Relaxed structures from a DFT study of interstitial H in amorphous In-Zn oxide (In:Zn = 2:1)

They can include metastable forms and reference structures, such as a clean host or a free molecule. Learned potentials proposed many of the starting structures, and made any amorphous part.

A periodic cell (HIn48O96Zn24, charge +1), relaxed in r2SCAN:
169
Lattice="13.0532 0 0 0 13.0532 0 0 0 13.0532" pbc="T T T"
O 9.882 8.884 0.217
Zn 4.511 4.563 0.331
O 0.197 7.843 0.299
O 6.696 3.677 0.435
In 0.948 12.171 0.35
O 5.218 6.336 0.55
Zn 10.248 10.813 0.473
O 4.728 11.474 0.62
O 5.23 1.016 0.675
In 11.085 0.733 0.815
Zn 6.544 10.569 0.755
O 9.259 12.714 0.827
O 11.994 11.809 0.869
O 12.559 4.966 0.993
O 2.633 5.447 1.039
In 7.381 5.528 1.001
Zn 3.43 7.199 0.957
O 2.471 0.531 1.084
O 12.958 1.572 1.183
O 9.431 4.672 1.205
O 7.953 7.452 1.637
O 3.386 8.987 1.572
O 4.004 3.187 1.739
Zn 5.895 2.526 1.804
In 0.049 6.933 2.122
Zn 7.965 0.015 2.172
In 4.215 12.949 2.166
Zn 8.864 3.057 2.325
In 12.379 3.298 2.265
Zn 9.699 8.406 2.284
O 10.56 2.064 2.383
O 7.121 11.234 2.385
O 1.232 11.528 2.401
O 10.277 10.352 2.523
O 11.097 7.148 2.708
In 1.033 0.741 2.785
O 7.413 1.808 2.762
In 12.291 10.795 2.839
In 2.694 4.359 2.945
Zn 10.209 5.5 2.876
O 6.444 5.453 3.03
O 0.481 8.904 3.024
In 2.504 9.931 3.153
In 6.686 7.54 3.317
O 1.107 2.926 3.42
O 1.269 5.876 3.464
O 3.988 11.468 3.62
O 11.624 4.414 3.807
Zn 5.73 10.606 3.792
O 12.3 12.988 3.751
O 8.992 4.298 3.873
O 8.398 8.765 3.89
O 9.011 12.961 3.925
In 8.79 10.864 3.962
Zn 10.646 0.958 4.097
O 2.521 0.775 4.165
O 5.274 8.757 4.274
O 5.251 0.887 4.372
In 7.29 0.75 4.915
In 7.277 4.823 4.869
O 6.95 11.529 4.927
O 3.533 4.019 4.957
In 0.018 5.253 5.047
O 12.122 10.33 4.97
In 0.364 8.659 5.116
O 2.283 9.516 5.188
Zn 4.791 2.555 5.335
Zn 10.24 3.723 5.287
O 6.987 6.847 5.418
Zn 12.818 12.19 5.418
In 1.784 2.295 5.457
In 3.716 12.72 5.472
O 10.118 1.848 5.747
O 6.669 2.998 5.866
In 8.585 8.222 5.887
O 0.562 6.927 6.102
O 9.17 10.386 6.111
In 5.31 8.027 6.271
O 1.192 4.095 6.395
O 11.571 4.646 6.422
O 1.488 12.166 6.35
O 3.47 1.581 6.61
O 0.108 1.665 6.616
O 8.753 4.838 6.593
O 10.423 7.796 6.598
In 11.119 10.026 6.846
O 7.911 0.134 6.936
In 2.964 5.068 6.857
In 7.243 11.092 6.898
O 5.006 11.83 6.859
O 11.566 12.26 7.026
In 2.105 10.277 7.15
O 7.025 8.909 7.242
O 4.663 6.301 7.337
In 10.017 0.582 7.412
O 0.198 9.37 7.384
In 10.361 5.896 7.6
O 3.975 9.158 7.634
In 12.561 3.327 7.734
In 7.756 3.446 7.689
H 5.268 0.205 7.754
In 0.356 0.088 7.96
Zn 0.568 7.364 8.034
O 2.121 6.199 8.448
O 5.399 0.807 8.543
O 3.596 3.801 8.591
In 3.538 1.728 8.736
O 8.873 2.022 8.67
In 4.663 10.938 8.736
O 2.724 11.557 8.728
Zn 5.187 5.051 8.88
O 11.946 6.775 8.865
O 10.882 9.797 8.879
O 10.906 4.198 8.952
Zn 7.508 7.967 8.953
O 6.796 11.31 9.004
In 7.417 0.409 9.054
O 8.977 6.685 9.125
In 3.561 7.667 9.108
O 1.655 1.129 9.331
O 11.837 1.4 9.307
O 6.626 3.963 9.32
O 0.622 3.842 9.447
Zn 12.938 9.793 9.415
O 9.397 12.616 9.386
O 0.07 11.725 9.543
O 1.716 8.673 9.584
Zn 9.506 10.745 9.839
In 10.534 8.007 9.948
O 5.747 8.251 9.852
In 2.467 4.737 10.192
In 10.219 2.697 10.292
In 12.256 5.284 10.334
O 4.23 6.01 10.314
O 8.541 9.116 10.313
In 2.02 12.325 10.522
In 11.591 12.693 10.627
Zn 8.806 5.637 10.808
In 6.674 10.022 10.804
In 0.362 2.25 10.87
O 4.697 10.912 10.885
O 12.274 8.76 10.984
O 7.026 1.05 11.082
O 3.626 0.623 11.164
O 8.73 3.782 11.255
O 1.044 5.927 11.285
In 6.7 3.202 11.4
In 1.215 8.055 11.536
O 11.794 3.583 11.597
O 10.701 6.335 11.558
O 10.253 11.386 11.585
O 0.352 0.293 11.701
O 4.606 3.454 11.729
In 5.444 7.153 11.7
O 10.436 1.131 11.811
O 1.87 3.293 11.943
In 8.726 12.935 11.863
O 7.497 6.464 11.978
O 3.346 8.041 12.027
In 5.355 12.782 11.983
O 1.883 10.876 12.089
O 7.158 11.603 12.145
Zn 11.469 8.024 12.676
O 6.332 9.014 12.655
In 3.685 9.977 12.714
In 3.381 2.036 12.829
Zn 8.173 8.15 12.803
Zn 10.817 4.742 12.924
Zn 1.129 4.87 12.975

A periodic cell (HIn48O96Zn24, charge +1), relaxed in HSE06:
169
Lattice="13.0532 0 0 0 13.0532 0 0 0 13.0532" pbc="T T T"
O 9.892 8.88 0.217
Zn 4.513 4.563 0.348
O 0.198 7.801 0.295
In 0.924 12.204 0.347
O 6.731 3.667 0.461
O 5.222 6.338 0.532
Zn 10.257 10.808 0.465
O 4.745 11.431 0.534
O 5.22 0.976 0.651
Zn 6.567 10.566 0.71
In 11.066 0.726 0.816
O 9.253 12.697 0.789
O 11.991 11.815 0.877
O 12.568 4.919 0.999
In 7.382 5.527 1.018
Zn 3.446 7.21 0.959
O 2.455 0.542 1.067
O 2.639 5.448 1.061
O 12.945 1.528 1.225
O 9.429 4.663 1.21
O 7.957 7.448 1.645
O 3.367 9.017 1.564
O 4 3.177 1.728
Zn 5.891 2.486 1.786
In 4.173 12.835 2.007
In 0.049 6.934 2.127
Zn 7.976 13.035 2.151
Zn 8.848 3.046 2.341
In 12.389 3.27 2.277
Zn 9.724 8.392 2.278
O 10.553 2.052 2.373
O 7.117 11.201 2.368
O 1.23 11.543 2.387
O 10.291 10.344 2.533
O 11.108 7.118 2.703
In 1.045 0.725 2.809
O 7.407 1.761 2.76
In 2.693 4.343 2.948
Zn 10.225 5.46 2.875
In 12.287 10.818 2.852
O 6.474 5.478 3.048
O 0.469 8.925 3.023
In 2.485 9.954 3.135
In 6.716 7.54 3.334
O 1.121 2.906 3.42
O 1.253 5.86 3.447
O 4.01 11.512 3.571
O 11.634 4.376 3.816
Zn 5.726 10.589 3.77
O 12.303 12.973 3.764
O 8.985 4.284 3.892
O 8.425 8.747 3.9
O 9.015 12.916 3.912
In 8.792 10.832 3.957
Zn 10.638 0.944 4.084
O 2.474 0.753 4.234
O 5.298 8.742 4.282
O 5.313 0.964 4.526
In 7.311 0.664 4.902
In 7.295 4.855 4.894
O 6.951 11.493 4.926
O 3.532 4.062 4.952
In 0.015 5.258 5.031
O 12.108 10.332 4.988
In 0.371 8.694 5.11
O 2.266 9.582 5.164
Zn 10.236 3.716 5.31
Zn 4.814 2.632 5.429
O 7.008 6.864 5.436
In 3.796 12.789 5.446
In 1.758 2.287 5.479
Zn 12.784 12.196 5.453
O 10.099 1.83 5.732
In 8.59 8.232 5.898
O 6.609 3.197 5.994
O 0.507 6.953 6.058
O 9.167 10.383 6.113
In 5.322 8.024 6.275
O 1.197 4.111 6.373
O 11.58 4.669 6.417
O 1.414 12.191 6.419
O 3.447 1.622 6.622
O 8.795 4.862 6.616
O 10.407 7.818 6.632
O 0.09 1.697 6.656
In 2.978 5.066 6.839
O 7.902 0.117 6.927
In 11.113 10.028 6.854
In 7.241 11.08 6.898
O 4.979 11.833 6.851
In 2.099 10.327 7.129
O 11.516 12.278 7.056
O 7.025 8.911 7.239
O 4.653 6.315 7.331
In 9.977 0.594 7.405
O 0.226 9.372 7.39
In 10.378 5.909 7.6
O 3.965 9.154 7.617
In 12.575 3.376 7.721
In 7.768 3.53 7.745
H 5.238 0.196 7.767
In 0.306 0.112 7.991
Zn 0.555 7.364 7.997
O 2.116 6.203 8.403
O 5.37 0.806 8.543
O 8.854 2.033 8.649
O 3.585 3.811 8.594
In 3.52 1.744 8.72
In 4.654 10.92 8.718
O 2.725 11.522 8.751
O 10.917 4.181 8.943
Zn 5.167 5.057 8.9
O 11.951 6.759 8.868
O 10.903 9.798 8.876
In 7.389 0.422 9.036
Zn 7.523 7.967 8.954
O 6.765 11.311 8.976
O 9.001 6.689 9.136
In 3.547 7.664 9.077
O 1.66 1.13 9.335
O 11.839 1.379 9.353
O 0.617 3.847 9.438
O 6.641 4.029 9.37
Zn 12.966 9.796 9.425
O 9.325 12.634 9.42
O 1.727 8.645 9.62
O 0.073 11.734 9.565
O 5.754 8.229 9.849
Zn 9.535 10.758 9.832
In 10.547 8.01 9.926
In 2.436 4.763 10.156
In 10.23 2.682 10.284
In 12.235 5.271 10.335
O 4.19 6.03 10.312
O 8.548 9.136 10.283
In 2.025 12.339 10.515
In 11.625 12.705 10.67
Zn 8.811 5.632 10.82
In 6.676 10.011 10.777
In 0.372 2.263 10.861
O 4.707 10.891 10.859
O 12.275 8.733 10.975
O 7.026 1.053 11.068
O 3.632 0.611 11.171
O 8.748 3.763 11.239
O 1.023 5.9 11.279
In 6.726 3.203 11.426
In 1.205 8.003 11.534
O 11.799 3.571 11.581
O 10.707 6.321 11.557
O 10.287 11.395 11.571
O 0.364 0.321 11.706
In 5.449 7.15 11.691
O 10.434 1.132 11.823
O 4.649 3.439 11.759
In 8.74 12.926 11.816
O 1.891 3.291 11.919
In 5.37 12.773 11.924
O 7.494 6.443 11.989
O 3.332 8.031 12.047
O 1.89 10.935 12.1
O 7.166 11.605 12.096
O 6.364 9.002 12.62
Zn 11.468 7.999 12.662
In 3.651 9.966 12.671
In 3.398 2.04 12.807
Zn 8.179 8.129 12.812
Zn 10.828 4.724 12.933
Zn 1.147 4.857 12.982

A periodic cell (HIn48O96Zn24, charge +1), relaxed in r2SCAN:
169
Lattice="13.0532 0 0 0 13.0532 0 0 0 13.0532" pbc="T T T"
O 9.889 8.906 0.209
Zn 4.501 4.577 0.324
O 0.209 7.869 0.287
O 6.699 3.691 0.433
In 0.956 12.168 0.355
O 5.215 6.346 0.549
Zn 10.249 10.84 0.467
O 4.729 11.493 0.645
O 5.225 1.04 0.695
In 11.066 0.761 0.806
Zn 6.545 10.597 0.756
O 9.245 12.729 0.809
Zn 3.427 7.217 0.946
O 11.992 11.845 0.873
O 12.553 5.005 0.984
O 2.62 5.473 1.032
In 7.378 5.544 0.992
O 2.442 0.547 1.112
O 12.926 1.636 1.159
O 9.433 4.688 1.2
O 7.949 7.468 1.629
O 3.389 9 1.572
O 3.988 3.213 1.741
Zn 5.887 2.551 1.803
In 0.044 6.958 2.111
Zn 7.96 0.046 2.159
In 4.209 12.981 2.178
Zn 8.847 3.077 2.32
In 12.339 3.342 2.258
Zn 9.696 8.423 2.264
O 10.538 2.076 2.393
O 7.102 11.263 2.405
O 1.217 11.544 2.416
O 10.274 10.373 2.514
O 11.092 7.172 2.704
In 0.976 0.789 2.755
O 7.4 1.827 2.77
In 12.284 10.819 2.844
In 2.672 4.393 2.931
Zn 10.188 5.531 2.874
O 6.431 5.464 3.018
O 0.478 8.919 3.025
In 2.488 9.932 3.145
In 6.678 7.553 3.309
O 1.066 2.989 3.411
O 1.263 5.919 3.468
O 3.952 11.476 3.623
O 11.603 4.455 3.808
Zn 5.71 10.634 3.814
O 12.277 13.017 3.751
O 8.98 4.315 3.869
O 8.402 8.77 3.875
In 8.774 10.869 3.94
O 8.981 12.968 3.931
O 2.485 0.874 4.095
Zn 10.615 0.975 4.112
O 5.215 0.859 4.322
O 5.278 8.776 4.279
In 7.248 0.723 4.908
O 3.519 4.025 4.947
In 7.257 4.824 4.856
In 0.006 5.286 5.045
O 12.149 10.357 4.971
O 6.951 11.479 4.993
In 0.38 8.676 5.117
O 2.303 9.523 5.196
Zn 4.781 2.543 5.285
Zn 10.229 3.733 5.282
In 1.785 2.371 5.434
O 6.991 6.852 5.399
Zn 12.803 12.23 5.422
In 3.528 12.731 5.383
O 10.124 1.86 5.777
O 6.655 2.989 5.85
In 8.63 8.183 5.851
O 0.561 6.95 6.112
O 9.243 10.375 6.07
In 5.343 8.072 6.284
O 1.512 12.156 6.314
O 1.188 4.141 6.401
O 11.57 4.644 6.418
O 3.478 1.575 6.56
O 0.146 1.675 6.609
O 8.749 4.855 6.584
O 10.459 7.788 6.588
O 4.934 11.922 6.748
In 11.162 10.037 6.85
O 7.875 0.142 6.94
In 2.976 5.098 6.854
In 7.416 11.041 6.936
O 11.575 12.287 7.04
O 7.108 8.884 7.23
In 2.14 10.252 7.178
H 5.159 12.784 7.18
O 4.677 6.344 7.339
O 0.209 9.394 7.391
In 10.004 0.6 7.455
In 10.374 5.897 7.603
In 12.565 3.33 7.728
In 7.765 3.455 7.671
O 4.06 9.267 7.654
In 0.395 0.104 7.96
Zn 0.59 7.378 8.049
O 2.156 6.231 8.446
O 3.596 3.799 8.56
In 3.607 1.709 8.684
O 8.841 2.024 8.68
O 2.679 11.585 8.724
O 5.223 0.459 8.805
In 4.671 11.218 8.8
O 10.908 4.202 8.947
Zn 5.184 5.054 8.876
O 11.959 6.786 8.864
O 10.875 9.817 8.875
In 7.303 0.441 9.04
Zn 7.53 7.965 8.959
O 6.811 11.254 8.959
O 8.998 6.687 9.125
In 3.615 7.718 9.092
O 1.692 1.155 9.327
O 11.825 1.406 9.291
O 6.572 3.885 9.281
O 0.624 3.858 9.439
Zn 12.947 9.819 9.415
O 9.306 12.624 9.396
O 0.07 11.749 9.541
O 1.741 8.695 9.557
Zn 9.5 10.758 9.848
In 10.546 8.023 9.942
O 5.774 8.227 9.856
In 2.478 4.749 10.176
In 10.209 2.714 10.291
In 12.263 5.295 10.331
O 4.238 6.02 10.304
O 8.55 9.119 10.33
In 2.006 12.35 10.543
In 11.602 12.717 10.635
Zn 8.823 5.662 10.822
In 6.658 10.015 10.791
In 0.378 2.268 10.863
O 4.7 10.931 10.911
O 12.291 8.777 10.97
O 7.026 1.071 11.111
O 8.712 3.804 11.233
O 3.553 0.578 11.31
O 1.053 5.951 11.268
In 6.688 3.207 11.398
In 1.235 8.079 11.52
O 11.791 3.599 11.59
O 10.711 6.358 11.556
O 10.27 11.403 11.576
O 0.346 0.313 11.709
O 4.595 3.46 11.734
In 5.447 7.158 11.703
O 10.43 1.148 11.799
In 8.72 12.944 11.827
O 1.864 3.322 11.944
O 7.503 6.479 11.982
O 3.358 8.064 12.022
In 5.353 12.811 11.997
O 1.864 10.859 12.089
O 7.156 11.606 12.129
Zn 11.482 8.055 12.668
O 6.329 9.029 12.659
In 3.691 10.001 12.721
Zn 8.174 8.176 12.793
In 3.356 2.054 12.857
Zn 10.821 4.769 12.919
Zn 1.121 4.897 12.96

A periodic cell (HIn48O96Zn24, charge +1), relaxed in HSE06:
169
Lattice="13.0532 0 0 0 13.0532 0 0 0 13.0532" pbc="T T T"
O 9.897 8.904 0.205
Zn 4.504 4.577 0.34
O 0.206 7.825 0.281
In 0.919 12.197 0.339
O 6.729 3.68 0.469
O 5.214 6.348 0.533
Zn 10.256 10.835 0.453
O 4.732 11.453 0.567
O 5.2 0.995 0.683
Zn 6.553 10.595 0.723
In 11.041 0.759 0.802
O 9.235 12.716 0.776
Zn 3.438 7.227 0.948
O 11.982 11.854 0.878
O 12.553 4.96 0.986
In 7.377 5.544 1.014
O 2.407 0.56 1.075
O 2.618 5.477 1.052
O 12.9 1.605 1.189
O 9.425 4.676 1.213
O 7.952 7.466 1.637
O 3.369 9.028 1.562
O 3.977 3.205 1.727
Zn 5.875 2.507 1.791
In 4.13 12.869 2.026
Zn 7.967 0.014 2.146
In 0.037 6.951 2.111
Zn 8.82 3.059 2.348
In 12.331 3.322 2.268
Zn 9.723 8.408 2.255
O 10.522 2.058 2.388
O 7.096 11.227 2.4
O 1.216 11.559 2.391
O 10.29 10.363 2.522
O 11.098 7.139 2.698
In 0.975 0.785 2.764
O 7.382 1.774 2.771
In 2.663 4.38 2.929
Zn 10.194 5.491 2.88
In 12.282 10.839 2.852
O 6.461 5.494 3.04
O 0.464 8.938 3.013
In 2.467 9.953 3.122
In 6.71 7.557 3.329
O 1.065 2.981 3.402
O 1.242 5.907 3.454
O 3.967 11.522 3.584
O 11.604 4.423 3.819
Zn 5.698 10.616 3.803
O 12.286 13.002 3.759
O 8.964 4.295 3.897
O 8.438 8.744 3.889
In 8.78 10.826 3.934
O 8.982 12.914 3.928
O 2.464 0.884 4.111
Zn 10.605 0.955 4.106
O 5.302 8.759 4.29
O 5.27 0.919 4.521
In 7.25 0.578 4.913
O 3.504 4.052 4.94
In 7.268 4.861 4.889
In 0 5.288 5.033
O 12.156 10.361 4.981
O 6.954 11.413 5.01
In 0.388 8.698 5.097
O 2.291 9.564 5.161
Zn 10.22 3.724 5.314
In 1.77 2.382 5.434
Zn 4.808 2.613 5.403
O 7.017 6.873 5.42
Zn 12.805 12.233 5.441
In 3.58 12.805 5.367
O 10.141 1.838 5.775
In 8.646 8.185 5.867
O 6.559 3.243 6.023
O 0.492 6.976 6.074
O 9.258 10.365 6.074
In 5.361 8.068 6.29
O 1.513 12.191 6.334
O 1.192 4.161 6.382
O 11.584 4.656 6.418
O 3.431 1.62 6.579
O 0.15 1.699 6.635
O 8.799 4.88 6.611
O 10.457 7.806 6.62
In 2.995 5.086 6.839
O 4.893 11.929 6.755
O 7.895 0.106 6.932
In 11.178 10.042 6.855
In 7.448 11.015 6.954
In 2.148 10.296 7.137
O 11.564 12.3 7.054
O 7.119 8.878 7.234
H 5.129 12.774 7.211
O 4.667 6.359 7.332
O 0.246 9.407 7.394
In 9.993 0.614 7.458
In 10.4 5.908 7.603
O 4.044 9.257 7.636
In 12.579 3.359 7.714
In 7.77 3.563 7.747
In 0.378 0.119 7.967
Zn 0.579 7.378 8.013
O 2.151 6.23 8.4
O 3.602 3.806 8.57
In 3.595 1.716 8.677
O 8.808 2.041 8.661
O 2.68 11.546 8.745
O 5.223 0.489 8.768
In 4.662 11.182 8.782
O 10.917 4.188 8.94
Zn 5.166 5.072 8.901
O 11.969 6.771 8.869
O 10.899 9.817 8.87
O 6.782 11.252 8.937
In 7.288 0.451 9.017
Zn 7.543 7.962 8.967
O 9.024 6.693 9.137
In 3.597 7.714 9.064
O 1.695 1.154 9.325
O 11.806 1.389 9.301
O 0.618 3.856 9.428
O 6.634 4.034 9.373
Zn 12.982 9.825 9.424
O 9.258 12.635 9.401
O 0.075 11.765 9.547
O 1.744 8.658 9.591
Zn 9.53 10.768 9.839
In 10.562 8.024 9.918
O 5.775 8.212 9.857
In 2.445 4.775 10.134
In 10.216 2.702 10.28
In 12.24 5.279 10.33
O 4.19 6.044 10.307
O 8.554 9.141 10.303
In 2.01 12.368 10.531
In 11.623 12.734 10.648
Zn 8.816 5.654 10.825
In 6.661 10.008 10.774
In 0.385 2.282 10.856
O 4.71 10.916 10.886
O 12.291 8.758 10.962
O 7.025 1.075 11.096
O 8.747 3.788 11.247
O 3.566 0.574 11.3
O 1.029 5.92 11.259
In 6.723 3.214 11.433
In 1.22 8.021 11.516
O 11.799 3.581 11.573
O 10.716 6.343 11.554
O 10.293 11.422 11.557
O 0.347 0.34 11.699
In 5.448 7.156 11.695
O 10.422 1.147 11.802
O 4.644 3.443 11.766
In 8.725 12.94 11.791
O 1.885 3.319 11.917
In 5.364 12.806 11.945
O 7.497 6.46 11.993
O 3.338 8.057 12.04
O 1.866 10.92 12.092
O 7.156 11.612 12.094
O 6.356 9.021 12.631
Zn 11.478 8.026 12.651
In 3.651 9.992 12.678
In 3.373 2.061 12.828
Zn 8.177 8.155 12.802
Zn 10.815 4.75 12.922
Zn 1.132 4.881 12.965

A periodic cell (HIn48O96Zn24, charge -1), relaxed in r2SCAN:
169
Lattice="13.0532 0 0 0 13.0532 0 0 0 13.0532" pbc="T T T"
O 9.861 8.925 0.24
O 6.628 3.708 0.303
Zn 4.519 4.54 0.26
O 0.138 7.835 0.314
Zn 10.269 10.845 0.447
In 0.975 12.215 0.363
O 5.208 6.321 0.507
O 5.267 0.997 0.649
O 4.735 11.437 0.588
Zn 6.547 10.588 0.703
In 11.105 0.742 0.752
O 9.275 12.711 0.784
Zn 3.446 7.183 0.908
O 12.008 11.819 0.87
O 12.577 4.956 1.015
O 2.634 5.45 1.031
In 7.385 5.502 0.987
O 2.475 0.525 1.238
O 12.983 1.536 1.211
O 9.429 4.637 1.165
O 3.311 8.965 1.482
Zn 5.929 2.519 1.712
O 4.012 3.19 1.693
O 7.968 7.42 1.651
Zn 7.971 0.014 2.126
In 0.043 6.93 2.142
In 4.306 12.898 2.119
Zn 8.902 3.044 2.333
In 12.404 3.272 2.278
Zn 9.702 8.431 2.294
O 10.584 2.05 2.352
O 7.115 11.243 2.354
O 1.224 11.498 2.413
O 10.288 10.372 2.533
O 7.434 1.825 2.699
O 11.074 7.131 2.67
In 12.298 10.8 2.85
In 1.051 0.722 2.862
In 2.69 4.338 2.921
Zn 10.205 5.481 2.873
O 6.458 5.425 3.011
O 0.472 8.876 3.05
In 2.511 9.914 3.119
In 6.71 7.52 3.329
O 1.117 2.912 3.433
O 1.265 5.856 3.462
O 3.994 11.45 3.579
O 11.625 4.407 3.799
Zn 5.741 10.607 3.801
O 12.309 12.971 3.776
O 9.004 4.294 3.87
O 8.409 8.795 3.877
O 9.002 12.982 3.888
In 8.787 10.89 3.958
Zn 10.662 0.94 4.068
O 5.291 8.753 4.245
O 2.494 0.768 4.283
O 5.274 0.882 4.288
In 7.311 0.81 4.899
O 3.485 3.951 4.902
In 7.295 4.827 4.886
O 6.963 11.564 4.91
In 0.013 5.237 5.049
O 12.148 10.335 4.975
O 2.336 9.458 5.145
In 0.396 8.655 5.157
Zn 4.84 2.581 5.27
Zn 10.199 3.697 5.34
O 7.048 6.852 5.384
In 1.896 2.339 5.519
Zn 12.827 12.212 5.465
In 3.8 12.727 5.456
O 10.101 1.805 5.7
O 6.7 2.99 5.807
In 8.603 8.243 5.878
O 0.649 6.891 6.118
O 9.166 10.418 6.113
In 5.25 8.078 6.272
O 1.2 4.12 6.419
O 11.583 4.617 6.422
O 1.511 12.128 6.355
O 3.659 1.576 6.627
O 0.198 1.675 6.637
O 8.781 4.774 6.617
O 10.447 7.8 6.579
O 4.874 11.472 6.681
In 2.888 5.21 6.829
In 11.135 10.085 6.832
In 7.177 11.093 6.889
O 7.773 0.185 6.952
O 4.669 6.217 7.01
O 11.554 12.312 7.038
In 2.222 10.244 7.106
O 7.026 8.887 7.202
O 0.248 9.374 7.348
In 9.92 0.57 7.401
In 10.383 5.894 7.595
O 3.945 9.067 7.702
In 12.584 3.31 7.762
In 7.628 3.542 7.809
In 0.518 0.111 7.972
Zn 0.608 7.414 8.07
O 3.639 3.912 8.511
O 2.192 6.305 8.521
O 8.941 2.087 8.576
H 6.83 5.274 8.582
In 3.892 1.836 8.72
Zn 5.232 5.149 8.679
In 4.648 11.314 8.754
O 2.609 11.444 8.78
O 11.97 6.809 8.866
Zn 7.521 7.95 8.903
O 10.909 9.87 8.857
In 7.177 0.62 9.022
O 10.961 4.242 8.958
O 6.836 11.286 8.962
O 6.186 2.668 9.057
O 9.036 6.726 9.107
O 5.071 0.257 9.317
O 1.858 1.179 9.328
O 11.933 1.489 9.331
In 3.537 7.813 9.334
O 0.675 3.893 9.448
Zn 12.959 9.853 9.409
O 9.329 12.697 9.391
O 0.046 11.788 9.529
O 1.606 8.712 9.642
O 5.798 8.205 9.85
Zn 9.46 10.812 9.76
In 10.542 8.074 9.903
In 10.189 2.734 10.243
In 2.538 4.757 10.18
O 8.562 9.146 10.245
In 12.29 5.311 10.335
O 4.339 5.977 10.259
In 1.989 12.336 10.54
In 11.561 12.755 10.575
In 6.654 10.008 10.73
In 0.424 2.252 10.816
O 8.466 3.839 10.796
Zn 8.852 5.702 10.82
O 4.67 10.843 10.874
O 12.212 8.805 11.005
O 7.066 1.021 11.19
In 6.559 3.091 11.275
O 1.078 5.954 11.294
O 10.273 11.4 11.539
O 3.398 0.423 11.587
O 11.756 3.611 11.579
O 10.703 6.332 11.575
In 1.153 8.105 11.581
O 0.308 0.314 11.71
O 4.494 3.405 11.657
In 5.519 7.127 11.675
O 10.396 1.182 11.777
In 8.721 12.905 11.801
O 3.361 8.049 11.868
In 5.331 12.778 11.868
O 1.831 3.292 11.996
O 7.558 6.479 12.014
O 1.796 10.819 12.107
O 7.146 11.566 12.092
O 6.344 8.998 12.624
In 3.662 9.987 12.645
Zn 11.413 8.025 12.669
Zn 8.158 8.187 12.845
In 3.31 2.02 12.927
Zn 10.883 4.771 12.949
Zn 1.129 4.878 12.966
